Relaxed structures from a DFT study of the asymmetric 46.4° grain boundary (12 -11 5)/(16 -3 -5) (Σ29) in fluorite CoSi2

They can include metastable forms and reference structures, such as a clean host or a free molecule. Learned potentials proposed many of the starting structures, and made any amorphous part.

A form of the boundary (191 Co and 382 Si atoms), relaxed in r2SCAN:
573
Lattice="15.4973 0 0.0013 3.6464 15.5241 0.0019 -2.4897 1.402 30.0936" pbc="T T T"
Co 1.823 7.762 0
Si 8.645 3.884 0.105
Si 11.848 5.858 0.114
Si 13.707 13.593 0.123
Co 5.021 9.736 0.223
Si 13.211 0.079 0.316
Si 15.035 7.847 0.265
Co 8.221 11.734 0.265
Co 11.421 13.686 0.396
Si 0.917 2.046 0.464
Si 2.734 9.832 0.501
Co 10.937 0.131 0.633
Si 4.1 4.042 0.639
Co 14.129 2.142 0.748
Si 5.941 11.811 0.657
Si 9.141 13.787 0.732
Si 8.661 0.223 0.936
Co 1.819 4.114 0.908
Si 7.276 6.037 0.886
Si 10.473 7.978 0.889
Si 13.702 9.976 1.02
Si 11.852 2.201 1.109
Si 15.033 4.205 1.193
Co 5.012 6.1 1.191
Co 8.2 8.085 1.307
Co 11.403 10.044 1.267
Si 16.881 12.003 1.256
Si 2.724 6.175 1.379
Si 4.578 13.939 1.427
Si 4.138 0.389 1.567
Co 14.616 12.023 1.59
Si 5.914 8.176 1.662
Si 9.124 10.151 1.665
Co 17.798 14.051 1.729
Si 7.269 2.41 1.766
Si 12.33 12.093 1.751
Co 1.856 0.465 1.876
Si 10.452 4.318 1.919
Si 13.679 6.326 1.974
Co 4.996 2.48 2.095
Si 15.511 14.106 2.06
Si 15.063 0.587 2.17
Si 16.886 8.365 2.163
Co 8.158 4.468 2.318
Co 11.363 6.384 2.304
Si 2.709 2.559 2.356
Si 4.579 10.331 2.398
Co 14.617 8.417 2.474
Si 7.771 12.278 2.452
Si 5.869 4.543 2.647
Si 12.333 8.443 2.614
Si 10.985 14.261 2.573
Si 9.08 6.523 2.745
Co 2.263 10.454 2.69
Si 10.482 0.679 2.817
Si 13.683 2.687 2.92
Co 5.508 12.387 2.878
Co 8.743 14.291 2.947
Co 8.182 0.806 3.121
Si 1.378 4.705 3.062
Si 15.497 10.48 3.06
Si 3.22 12.499 3.161
Co 11.401 2.719 3.324
Si 6.456 14.439 3.267
Si 5.899 0.873 3.449
Co 14.605 4.734 3.396
Si 4.574 6.673 3.373
Si 10.961 10.601 3.413
Co 2.303 6.776 3.548
Si 7.74 8.649 3.462
Si 9.115 2.841 3.62
Si 12.312 4.8 3.668
Si 15.492 6.804 3.833
Si 14.213 12.604 3.781
Co 5.492 8.759 3.908
Co 8.688 10.722 3.87
Co 11.899 12.655 3.914
Si 17.336 14.639 3.871
Si 1.426 1.054 4.023
Si 3.214 8.894 4.016
Si 4.483 3.017 4.265
Si 6.409 10.834 4.296
Co 15.084 14.655 4.306
Co 14.611 1.16 4.37
Si 9.675 12.686 4.374
Co 2.199 3.121 4.52
Si 7.643 5.035 4.458
Si 10.972 6.925 4.461
Si 12.796 14.737 4.452
Si 14.21 8.904 4.685
Co 11.903 8.97 4.744
Si 12.31 1.188 4.768
Si 17.304 11.108 4.845
Si 15.485 3.257 4.953
Si 3.06 5.15 5.024
Co 5.357 5.112 4.968
Si 5.145 13.024 5.023
Co 8.579 7.144 5.075
Si 9.656 9.122 5.105
Si 12.783 11.003 5.141
Si 8.431 14.664 5.115
Si 7.667 1.332 5.263
Si 6.259 7.171 5.327
Co 2.813 13.187 5.355
Si 10.979 3.27 5.474
Si 14.079 5.344 5.485
Si 1.796 7.517 5.54
Co 15.015 11.042 5.451
Co 6.28 15.126 5.499
Co 5.227 1.284 5.683
Si 3.798 15.212 5.74
Co 8.623 3.41 5.787
Si 16.014 13.151 5.791
Co 11.906 5.301 5.879
Si 6.304 3.315 6.026
Si 9.634 5.412 5.979
Co 15.107 7.287 6.069
Si 5.092 9.397 6.072
Si 8.297 11.09 6.054
Si 11.596 13.166 6.067
Si 3.059 1.852 6.222
Co 2.735 9.544 6.235
Si 12.788 7.462 6.335
Si 14.093 1.632 6.457
Si 14.693 15.257 6.515
Si 15.963 9.346 6.623
Co 6.022 11.433 6.607
Co 12.349 15.297 6.599
Co 1.679 3.844 6.718
Si 3.65 11.589 6.673
Si 11.408 9.601 6.791
Co 9.393 13.108 6.773
Si 7.164 13.356 6.875
Si 10.033 15.336 6.902
Si 9.543 1.779 6.95
Co 11.918 1.85 7.183
Si 7.901 7.15 7.227
Si 3.562 7.83 7.207
Si 5.285 5.471 7.269
Co 9.023 9.142 7.33
Co 12.768 11.479 7.293
Si 1.766 6.022 7.395
Si 17.831 14.086 7.451
Si 5.418 14.963 7.522
Si 15.173 4.889 7.559
Si 14.958 11.635 7.723
Si 11.138 6.01 7.804
Si 13.305 13.627 7.848
Co -0.011 0.663 7.946
Co 5.652 7.706 7.901
Co 7.593 15.603 7.852
Si 12.524 3.967 8.002
Si 8.932 4.581 8.049
Si 6.768 9.729 8.086
Co 15.63 13.801 8.114
Si 3.27 4.126 8.219
Si 5.082 12.709 8.205
Si 6.613 3.545 8.349
Co 11.697 8.06 8.314
Si 2.386 10.386 8.349
Si 10.973 12.316 8.291
Co 15.407 7.138 8.43
Si 8.821 11.203 8.455
Si 0.771 2.812 8.555
Co 11.197 14.533 8.648
Co 7.14 5.735 8.849
Co 3.588 6.34 8.787
Si 13.78 1.779 8.932
Si 4.413 2.077 8.877
Si 10.522 2.529 8.92
Si 12.179 10.172 9.03
Co 3.006 12.569 9.026
Si 8.203 1.148 9.133
Si 15.749 9.247 9.073
Co 6.771 11.779 9.307
Si 15.433 15.845 9.269
Si 2.101 0.824 9.391
Si 9.995 9.005 9.396
Co 14.367 3.898 9.453
Co 10.725 4.632 9.476
Si 3.922 8.501 9.501
Si 13.577 8.066 9.566
Co 16.245 11.563 9.624
Si 9.367 15.481 9.574
Si 7.779 7.756 9.656
Si 1.681 7.2 9.849
Si 3.484 14.887 9.811
Si 7.183 14.127 9.94
Co 2.61 2.902 10.037
Si 13.035 14.6 10.048
Co 6.353 2.163 10.069
Co 14.086 10.353 10.08
Co 10.383 11.125 10.061
Si 5.404 6.445 10.169
Si 11.257 6.795 10.161
Si 16.787 13.773 10.159
Si 14.901 5.973 10.298
Co 5.932 8.767 10.378
Co 2.122 9.467 10.39
Si 8.928 5.592 10.49
Co 10.006 1.143 10.567
Si 3.063 5.077 10.647
Si 4.888 12.818 10.573
Si 10.788 13.344 10.561
Si 6.729 4.326 10.847
Si 12.634 4.706 10.779
Si 14.427 12.444 10.841
Co 17.185 15.927 10.797
Si 8.487 12.066 10.913
Si 0.726 3.848 10.979
Si 2.676 11.593 11.113
Co 5.354 14.974 11.133
Co 9.426 7.721 11.154
Si 10.381 3.337 11.33
Si 14.001 2.59 11.449
Si 4.501 2.996 11.366
Co 13.121 6.866 11.447
Si 6.314 10.791 11.358
Si 12.246 11.171 11.35
Co 8.915 14.254 11.448
Si 8.115 2.094 11.634
Si 15.833 10.281 11.62
Co 1.234 5.99 11.693
Si 4.027 9.498 11.8
Si 2.154 1.634 11.874
Si 9.91 9.854 11.857
Co 12.679 13.361 11.863
Si 11.779 1.262 12.029
Co 4.942 5.192 11.991
Si 13.574 9.042 12.007
Si 5.833 0.889 12.065
Si 7.591 8.67 12.144
Co 16.306 12.513 12.06
Si 3.519 15.932 12.246
Co 8.522 4.264 12.285
Si 1.697 8.166 12.304
Co 4.488 11.64 12.445
Si 5.393 7.38 12.542
Si 13.127 15.526 12.516
Co 12.225 3.426 12.647
Si 11.294 7.747 12.551
Si 7.144 15.102 12.612
Si 16.759 14.683 12.743
Si 14.938 6.883 12.832
Co 8.077 10.819 12.802
Co 0.324 2.577 12.865
Si 10.786 14.255 12.923
Si 8.999 6.428 12.983
Si 3.081 6.036 13.082
Si 4.91 13.821 13.098
Co 4.019 1.742 13.217
Co 11.779 9.909 13.163
Si 12.659 5.591 13.3
Si 14.507 13.384 13.282
Si 6.734 5.184 13.422
Co 15.382 9.066 13.431
Si 8.547 12.995 13.392
Co 7.624 0.88 13.527
Si 2.629 12.544 13.525
Si 0.784 4.734 13.559
Co 3.569 8.233 13.623
Si 10.37 4.313 13.722
Si 12.208 12.102 13.762
Si 4.461 3.912 13.862
Si 6.276 11.725 13.877
Co 14.96 15.539 13.896
Si 14.038 3.466 14.047
Co 7.166 7.384 13.988
Si 15.844 11.264 14.02
Co 3.066 14.706 14.146
Si 8.099 3.031 14.191
Si 9.924 10.818 14.226
Si 2.159 2.619 14.302
Si 4 10.399 14.328
Co 10.822 6.477 14.382
Si 11.768 2.183 14.527
Co 6.732 13.878 14.503
Si 13.586 9.951 14.577
Si 5.821 1.764 14.655
Co 14.485 5.63 14.707
Si 7.663 9.534 14.671
Si -0.118 1.345 14.782
Si 1.743 9.111 14.783
Co 10.374 13.003 14.798
Si 9.455 0.891 14.973
Co 2.616 4.785 14.95
Si 11.299 8.648 15.012
Si 5.358 8.281 15.082
Co 14.041 12.144 15.144
Si 7.202 16.038 15.121
Co 6.282 3.926 15.296
Si 14.913 7.818 15.311
Si 16.775 15.585 15.311
Si 8.993 7.395 15.423
Co 2.172 11.299 15.387
Si 10.836 15.166 15.438
Si 3.071 6.978 15.516
Co 9.925 3.051 15.59
Si 4.889 14.746 15.567
Co 5.834 10.452 15.711
Si 12.657 6.53 15.766
Si 14.497 14.31 15.791
Co 13.591 2.223 15.948
Si 6.733 6.111 15.867
Si 8.558 13.899 15.902
Si 2.619 13.463 16.047
Si 0.813 5.665 16.073
Co 9.491 9.545 16.106
Co 1.697 1.39 16.198
Si 10.381 5.204 16.216
Si 12.196 13.017 16.232
Si 4.449 4.828 16.332
Si 6.286 12.616 16.372
Co 13.087 8.696 16.471
Si 15.872 12.195 16.535
Si 14.028 4.385 16.569
Co 9.032 16.049 16.567
Si 8.109 3.934 16.702
Co 1.274 7.863 16.662
Si 9.922 11.745 16.672
Si 2.149 3.545 16.812
Si 3.998 11.339 16.794
Co 4.877 7.02 16.931
Co 12.638 15.187 16.876
Si 11.747 3.108 16.996
Si 13.576 10.893 17.012
Si 7.658 10.501 17.11
Si 5.87 2.675 17.17
Co 16.333 14.352 17.228
Co 8.579 6.11 17.291
Si 1.718 10.047 17.262
Si -0.103 2.246 17.351
Co 4.431 13.504 17.446
Si 9.512 1.827 17.481
Si 5.363 9.183 17.542
Si 3.529 1.403 17.578
Co 12.168 5.289 17.649
Si 11.264 9.549 17.551
Si 13.137 0.998 17.848
Si 14.96 8.764 17.789
Co 8.135 12.666 17.809
Si 9.065 8.26 17.95
Co 0.351 4.416 18.034
Si 10.824 16.04 18.029
Si 3.083 7.888 18.086
Co 11.715 11.737 18.103
Si 4.877 15.667 18.065
Co 3.977 3.568 18.23
Si 6.747 7.075 18.236
Si 14.502 15.295 18.219
Si 12.63 7.431 18.293
Co 15.423 10.939 18.401
Si 0.824 6.648 18.474
Si 8.542 14.835 18.46
Co 7.742 2.675 18.646
Co 3.536 10.063 18.646
Si 2.655 14.339 18.644
Si 4.41 5.758 18.743
Si 10.343 6.138 18.736
Si 12.156 13.934 18.727
Si 6.275 13.592 18.764
Co 7.23 9.208 18.94
Co 11.303 1.956 18.961
Si 13.981 5.336 18.981
Si 15.931 13.081 19.115
Si 8.17 4.863 19.18
Si 9.927 12.604 19.247
Co -0.528 1.003 19.296
Si 2.229 4.485 19.252
Si 4.023 12.223 19.315
Si 13.594 11.852 19.447
Si 5.869 3.586 19.533
Si 11.769 4.111 19.521
Co 6.651 15.787 19.527
Si 7.729 11.337 19.603
Co 14.534 7.462 19.703
Co 10.725 8.162 19.715
Si 1.755 10.956 19.796
Si -0.13 3.156 19.935
Si 5.399 10.134 19.933
Si 11.253 10.484 19.925
Si 3.622 2.329 20.045
Co 6.273 5.805 20.033
Co 2.57 6.576 20.014
Co 10.304 14.766 20.025
Co 14.047 14.028 20.056
Si 9.474 2.802 20.154
Si 14.976 9.729 20.245
Si 13.173 2.042 20.282
Si 8.878 9.174 20.437
Si 7.289 1.448 20.52
Co 0.411 5.366 20.47
Si 3.08 8.863 20.527
Si 12.735 8.428 20.593
Co 5.932 12.297 20.617
Co 2.29 13.031 20.641
Si 6.662 7.924 20.698
Si 14.556 16.105 20.703
Si 1.224 1.084 20.825
Co 9.886 5.15 20.786
Si 0.908 7.682 21.021
Si 8.454 15.781 20.961
Co 13.651 4.361 21.068
Si 4.477 6.757 21.063
Co 9.517 11.195 21.244
Si 6.135 14.4 21.173
Si 12.243 14.853 21.217
Si 2.877 15.15 21.162
Co 13.068 10.59 21.306
Co 5.46 2.396 21.445
Si 15.886 14.117 21.538
Si 7.836 5.726 21.638
Si 14.271 6.543 21.745
Co 1.249 9.791 21.663
Si 10.043 13.385 21.745
Si 5.684 4.614 21.803
Co 4.959 8.869 21.779
Si 11.575 4.22 21.888
Si 13.386 12.803 21.875
Co 1.027 3.128 21.98
Si 9.889 7.2 22.008
Si 7.725 12.348 22.044
Si 4.132 12.962 22.091
Co 16.668 16.266 22.147
Co 9.064 1.326 22.242
Si 3.352 3.303 22.246
Co 11.004 9.223 22.193
Si 5.518 10.919 22.29
Si 1.698 5.294 22.371
Si 1.483 12.041 22.534
Si 11.239 1.966 22.571
Si -1.174 2.844 22.642
Si 14.89 10.907 22.699
Co 3.889 5.45 22.8
Co 7.633 7.787 22.764
Si 11.372 11.458 22.824
Si 13.094 9.099 22.887
Si 8.755 9.779 22.867
Co 4.739 15.079 22.911
Si 7.113 15.15 23.144
Si 6.623 1.593 23.191
Si 9.492 3.574 23.218
Co 7.263 3.821 23.32
Si 5.248 7.328 23.303
Si 13.006 5.34 23.42
Co 14.978 13.086 23.375
Co 4.308 1.632 23.495
Co 10.635 5.496 23.487
Si 0.693 7.583 23.47
Si 1.963 1.672 23.579
Si 2.564 15.297 23.636
Si 3.868 9.468 23.759
Co 13.921 7.385 23.859
Si 13.598 15.077 23.871
Si 5.061 3.764 24.027
Si 8.359 5.839 24.04
Si 11.565 7.533 24.022
Co 1.549 9.642 24.025
Si 7.023 11.517 24.114
Si 10.353 13.614 24.067
Co 4.751 11.629 24.215
Si 0.642 3.778 24.303
Co 8.034 13.52 24.307
Si 12.859 1.717 24.353
Co 11.43 15.645 24.411
Co 10.377 1.803 24.595
Co 1.642 5.887 24.642
Si 14.86 9.412 24.553
Si 2.578 11.585 24.609
Si 5.677 13.659 24.619
Co 13.843 3.742 24.738
Si 10.398 9.758 24.766
Si 8.989 15.597 24.83
Si 8.225 2.265 24.979
Si 3.874 5.926 24.953
Si 7.001 7.808 24.989
Co 8.078 9.786 25.019
Si 11.512 3.906 25.071
Co 11.299 11.817 25.126
Si 13.597 11.779 25.07
Si 1.172 13.672 25.141
Si -0.647 5.821 25.248
Co 4.754 7.959 25.349
Si 4.347 15.741 25.326
Si 2.447 8.026 25.409
Si 3.86 2.192 25.642
Si 5.684 10.005 25.633
Si 9.013 11.895 25.635
Co 14.458 13.808 25.574
Si 6.981 4.243 25.72
Co 2.045 15.769 25.723
Co 1.572 2.274 25.788
Si 10.247 6.095 25.798
Si 12.173 13.913 25.828
Si 13.443 8.035 26.078
Si 15.231 15.875 26.071
Si -0.679 2.29 26.222
Co 4.758 4.274 26.179
Co 7.969 6.207 26.223
Co 11.165 8.17 26.186
Si 2.443 4.325 26.312
Si 1.165 10.125 26.261
Si 4.344 12.13 26.426
Co 14.353 10.154 26.546
Si 7.542 14.088 26.474
Si 8.917 8.28 26.632
Si 10.757 16.056 26.644
Si 5.695 6.328 26.681
Si 12.082 10.257 26.721
Co 2.051 12.195 26.698
Si 10.2 2.49 26.827
Co 5.256 14.21 26.77
Si 13.437 4.43 26.932
Si 1.159 6.449 27.034
Si 15.278 12.224 27.032
Co 8.474 16.124 26.972
Co 7.914 2.638 27.147
Co 11.148 4.542 27.216
Si 2.974 14.242 27.174
Si 7.577 10.406 27.349
Si 6.175 16.25 27.276
Co 14.393 6.475 27.404
Si 10.788 12.386 27.447
Si 5.671 2.668 27.521
Si 4.323 8.487 27.479
Si 8.886 4.651 27.642
Co 2.039 8.512 27.62
Si 12.078 6.598 27.696
Si 13.947 14.371 27.737
Co 5.294 10.545 27.79
Co 8.498 12.461 27.776
Si -0.23 8.564 27.931
Si 1.593 16.342 27.923
Si 1.145 2.823 28.034
Co 11.66 14.449 27.998
Si 2.978 10.603 28.12
Si 6.205 12.612 28.174
Co 14.801 16.464 28.218
Si 4.326 4.836 28.343
Si 9.388 14.519 28.328
Co -1.142 2.878 28.365
Si 7.533 6.778 28.429
Si 10.742 8.753 28.431
Co 2.041 4.907 28.503
Si 12.519 16.541 28.527
Si 12.079 2.99 28.667
Si 13.932 10.754 28.715
Si -0.224 4.926 28.837
Co 5.254 6.885 28.827
Co 8.456 8.845 28.787
Co 11.644 10.829 28.903
Si 1.624 12.724 28.901
Si 4.804 14.729 28.985
Si 2.955 6.953 29.073
Si 6.184 8.951 29.205
Si 9.38 10.892 29.207
Co 14.838 12.815 29.186
Si 7.996 16.706 29.158
Co 2.527 14.787 29.346
Si 7.515 3.142 29.362
Si 10.716 5.118 29.436
Si 12.556 12.887 29.455
Co 5.719 16.798 29.46
Si 13.923 7.097 29.592
Si 15.739 14.883 29.63
Co 5.235 3.243 29.698
Co 8.436 5.195 29.829
Si 1.622 9.082 29.828
Si 3.445 16.85 29.778
Co 11.635 7.193 29.871
Si 2.949 3.336 29.971
Si 4.809 11.071 29.979
Si 8.012 13.045 29.989
